Relaxed structures: Ag(111) on SrO(001) (rock salt structure)

The metal film is strained to fit the substrate, and the learned potential PET-MAD placed it. DFT then relaxed the substrate's upper half and the film's two nearest planes, with the rest of the film rigid.

The substrate's slab alone (20 O and 20 Sr atoms), relaxed in r2SCAN+rVV10:
40
Lattice="3.6347 3.6347 0 -7.2695 10.9042 0 0 0 28.8524" pbc="T T F"
Sr 0 -0.001 5.5
Sr 0 3.634 5.5
Sr -3.635 7.269 5.5
Sr 0 7.269 5.5
Sr -3.635 10.903 5.5
O 1.817 1.817 5.555
O -1.817 5.451 5.555
O 1.817 5.451 5.555
O -5.452 9.086 5.555
O -1.817 9.086 5.555
O 0 0 8.036
Sr 1.817 1.817 8.036
O 0 3.635 8.036
Sr -1.817 5.452 8.036
Sr 1.817 5.452 8.036
O -3.635 7.27 8.036
O 0 7.27 8.036
Sr -5.452 9.087 8.036
Sr -1.817 9.087 8.036
O -3.635 10.904 8.036
Sr 0 0 10.616
O 1.817 1.817 10.644
Sr 0 3.635 10.616
O -1.817 5.452 10.644
O 1.817 5.452 10.644
Sr -3.635 7.269 10.616
Sr 0 7.269 10.616
O -5.452 9.086 10.644
O -1.817 9.086 10.644
Sr -3.635 10.904 10.616
O 0 0 13.1
O 0 3.634 13.1
O -3.635 7.269 13.1
O 0 7.269 13.1
O -3.635 10.904 13.1
Sr 1.817 1.817 13.16
Sr -1.818 5.452 13.16
Sr 1.817 5.452 13.16
Sr -5.452 9.087 13.16
Sr -1.818 9.087 13.16

The strained film alone (36 Ag atoms), relaxed in r2SCAN+rVV10:
36
Lattice="3.6347 3.6347 0 -7.2695 10.9042 0 0 0 28.8524" pbc="T T F"
Ag -0.573 3.209 15.354
Ag 2.254 4.016 15.354
Ag -2.592 5.228 15.354
Ag 0.235 6.036 15.354
Ag -4.612 7.247 15.354
Ag -1.785 8.055 15.354
Ag -3.804 10.074 15.354
Ag -5.823 12.093 15.354
Ag -2.996 12.901 15.354
Ag -0.198 1.561 17.678
Ag -2.218 3.58 17.678
Ag 0.609 4.388 17.678
Ag -1.41 6.407 17.678
Ag -3.429 8.427 17.678
Ag -0.602 9.235 17.678
Ag -5.448 10.446 17.678
Ag -2.621 11.254 17.678
Ag -4.641 13.273 17.678
Ag 0.994 2.719 19.992
Ag -1.025 4.738 19.992
Ag 1.802 5.546 19.992
Ag -3.044 6.757 19.992
Ag -0.217 7.565 19.992
Ag -5.064 8.777 19.992
Ag -2.237 9.585 19.992
Ag -7.083 10.796 19.992
Ag -4.256 11.604 19.992
Ag -0.621 3.123 22.345
Ag 2.206 3.93 22.345
Ag -2.641 5.142 22.345
Ag 0.186 5.95 22.345
Ag -4.66 7.161 22.345
Ag -1.833 7.969 22.345
Ag -3.852 9.988 22.345
Ag -5.871 12.008 22.345
Ag -3.044 12.815 22.345
